Relaxed surfaces of ThPd5Cd2 (Pbam)

Miller indices refer to the conventional cell with roughly a = 5.8 Å, b = 11.3 Å, c = 4.4 Å. A slab's termination, or an adsorbate's site, needn't be the most stable one. Unless it was free, the lattice is the bulk crystal's, which may come from another functional.

A (201) slab (12 Cd, 30 Pd and 6 Th atoms), relaxed in RPBE:
48
Lattice="10.7951 0 0 0 11.4703 0 0 0 21.2638" pbc="T T F"
Cd 9.42 7.474 7.732
Cd 4.022 9.731 7.732
Th 7.195 0.009 7.98
Th 1.798 5.726 7.98
Pd 1.377 8.441 8.082
Pd 6.774 8.764 8.082
Pd 4.258 6.895 8.194
Pd 9.655 10.31 8.194
Pd 4.529 1.163 8.28
Pd 9.926 4.572 8.28
Cd 10.212 1.735 8.385
Pd 7.461 2.748 8.443
Pd 2.064 2.987 8.443
Cd 4.814 4 8.385
Pd 7.074 5.828 8.355
Pd 1.677 11.378 8.355
Pd 0.574 6.883 10.33
Pd 5.972 10.323 10.33
Pd 8.45 8.551 10.375
Pd 3.053 8.655 10.375
Cd 5.729 7.467 10.496
Cd 0.331 9.738 10.496
Th 3.271 0 10.632
Pd 8.669 0 10.632
Pd 3.271 5.735 10.632
Th 8.669 5.735 10.632
Cd 6.212 1.732 10.768
Cd 0.814 4.003 10.768
Pd 0.571 1.148 10.934
Pd 3.49 2.816 10.889
Pd 8.888 2.92 10.889
Pd 5.969 4.587 10.934
Pd 4.479 8.483 12.821
Pd 9.877 8.723 12.821
Pd 4.866 0.092 12.909
Pd 10.264 5.643 12.909
Cd 1.728 7.47 12.878
Cd 7.126 9.736 12.878
Pd 7.412 6.898 12.984
Pd 2.014 10.307 12.984
Pd 7.683 1.16 13.07
Pd 2.285 4.575 13.07
Pd 10.563 2.706 13.182
Pd 5.166 3.029 13.182
Th 4.745 5.745 13.284
Th 10.143 11.461 13.284
Cd 2.521 1.739 13.531
Cd 7.918 3.996 13.531

A (201) slab with H added as an adsorbate (12 Cd, 1 H, 30 Pd and 6 Th atoms), relaxed in RPBE with the first 26 atoms held:
49
Lattice="10.7951 0 0 0 11.4703 0 0 0 21.2638" pbc="T T F"
Cd 9.42 7.474 6.482
Cd 4.022 9.731 6.482
Th 7.195 0.009 6.73
Th 1.798 5.726 6.73
Pd 1.377 8.441 6.832
Pd 6.774 8.764 6.832
Pd 4.258 6.895 6.944
Pd 9.655 10.31 6.944
Pd 4.529 1.163 7.03
Pd 9.926 4.572 7.03
Cd 10.212 1.735 7.135
Cd 4.814 4 7.135
Pd 7.074 5.828 7.105
Pd 1.677 11.378 7.105
Pd 7.461 2.748 7.193
Pd 2.064 2.987 7.193
Pd 0.574 6.883 9.08
Pd 8.45 8.551 9.125
Pd 3.053 8.655 9.125
Pd 5.972 10.323 9.08
Cd 5.729 7.467 9.246
Cd 0.331 9.738 9.246
Th 3.271 0 9.382
Pd 8.669 0 9.382
Pd 3.271 5.735 9.382
Th 8.669 5.735 9.382
Cd 6.219 1.731 9.514
Cd 0.795 3.991 9.477
Pd 3.501 2.825 9.615
Pd 0.553 1.152 9.689
Pd 8.891 2.915 9.658
Pd 5.977 4.592 9.674
Pd 4.892 0.107 11.647
Cd 1.742 7.506 11.615
Pd 4.502 8.482 11.573
Pd 9.88 8.758 11.573
Cd 7.143 9.767 11.626
Pd 10.23 5.729 11.659
Pd 7.38 6.927 11.718
Pd 7.747 1.21 11.813
Pd 2.201 4.562 11.794
Pd 2.033 10.345 11.763
Pd 5.192 3.038 11.91
Th 10.178 0.017 12.038
Pd 10.606 2.813 11.964
Th 4.733 5.738 12.023
Cd 2.58 1.735 12.253
Cd 7.924 4.038 12.296
H 1.122 3.606 12.936

A (201) slab with H added as an adsorbate (12 Cd, 1 H, 30 Pd and 6 Th atoms), relaxed in RPBE with the first 26 atoms held:
49
Lattice="10.7951 0 0 0 11.4703 0 0 0 21.2638" pbc="T T F"
Cd 9.42 7.474 6.482
Cd 4.022 9.731 6.482
Th 7.195 0.009 6.73
Th 1.798 5.726 6.73
Pd 1.377 8.441 6.832
Pd 6.774 8.764 6.832
Pd 4.258 6.895 6.944
Pd 9.655 10.31 6.944
Pd 4.529 1.163 7.03
Pd 9.926 4.572 7.03
Cd 10.212 1.735 7.135
Cd 4.814 4 7.135
Pd 7.074 5.828 7.105
Pd 1.677 11.378 7.105
Pd 7.461 2.748 7.193
Pd 2.064 2.987 7.193
Pd 0.574 6.883 9.08
Pd 8.45 8.551 9.125
Pd 3.053 8.655 9.125
Pd 5.972 10.323 9.08
Cd 5.729 7.467 9.246
Cd 0.331 9.738 9.246
Th 3.271 0 9.382
Pd 8.669 0 9.382
Pd 3.271 5.735 9.382
Th 8.669 5.735 9.382
Cd 6.206 1.726 9.513
Cd 0.808 3.99 9.508
Pd 3.491 2.812 9.649
Pd 8.884 2.923 9.626
Pd 0.576 1.137 9.714
Pd 5.976 4.583 9.681
Cd 1.723 7.478 11.617
Pd 4.507 8.519 11.566
Pd 9.892 8.747 11.578
Cd 7.144 9.751 11.619
Pd 10.241 5.664 11.661
Pd 7.378 6.911 11.709
Pd 2.063 10.301 11.73
Pd 4.818 0.063 11.765
Pd 7.66 1.172 11.82
Pd 2.25 4.612 11.818
Pd 10.546 2.725 11.925
Pd 5.195 3.006 11.93
Th 10.116 0.011 12.05
Th 4.732 5.714 12.023
Cd 2.497 1.802 12.262
Cd 7.921 4.003 12.292
H 3.837 10.168 12.425

A (201) slab with H added as an adsorbate (12 Cd, 1 H, 30 Pd and 6 Th atoms), relaxed in RPBE with the first 26 atoms held:
49
Lattice="10.7951 0 0 0 11.4703 0 0 0 21.2638" pbc="T T F"
Cd 9.42 7.474 6.482
Cd 4.022 9.731 6.482
Th 7.195 0.009 6.73
Th 1.798 5.726 6.73
Pd 1.377 8.441 6.832
Pd 6.774 8.764 6.832
Pd 4.258 6.895 6.944
Pd 9.655 10.31 6.944
Pd 4.529 1.163 7.03
Pd 9.926 4.572 7.03
Cd 10.212 1.735 7.135
Cd 4.814 4 7.135
Pd 7.074 5.828 7.105
Pd 1.677 11.378 7.105
Pd 7.461 2.748 7.193
Pd 2.064 2.987 7.193
Pd 0.574 6.883 9.08
Pd 8.45 8.551 9.125
Pd 3.053 8.655 9.125
Pd 5.972 10.323 9.08
Cd 5.729 7.467 9.246
Cd 0.331 9.738 9.246
Th 3.271 0 9.382
Pd 8.669 0 9.382
Pd 3.271 5.735 9.382
Th 8.669 5.735 9.382
Cd 6.203 1.73 9.514
Cd 0.785 3.993 9.456
Pd 3.483 2.835 9.64
Pd 8.864 2.925 9.623
Pd 0.549 1.151 9.707
Pd 5.984 4.587 9.674
Pd 4.868 0.107 11.65
Cd 1.713 7.515 11.622
Pd 4.486 8.474 11.573
Pd 9.851 8.743 11.572
Cd 7.114 9.759 11.629
Pd 7.39 6.917 11.708
Pd 7.732 1.208 11.807
Pd 2.142 4.595 11.777
Pd 10.219 5.736 11.816
Pd 2.014 10.34 11.753
Pd 10.565 2.815 11.904
Pd 5.174 3.036 11.924
Th 4.704 5.729 12.005
Th 10.147 11.462 12.045
Cd 2.522 1.773 12.236
Cd 7.898 4.037 12.302
H 0.518 4.387 12.695
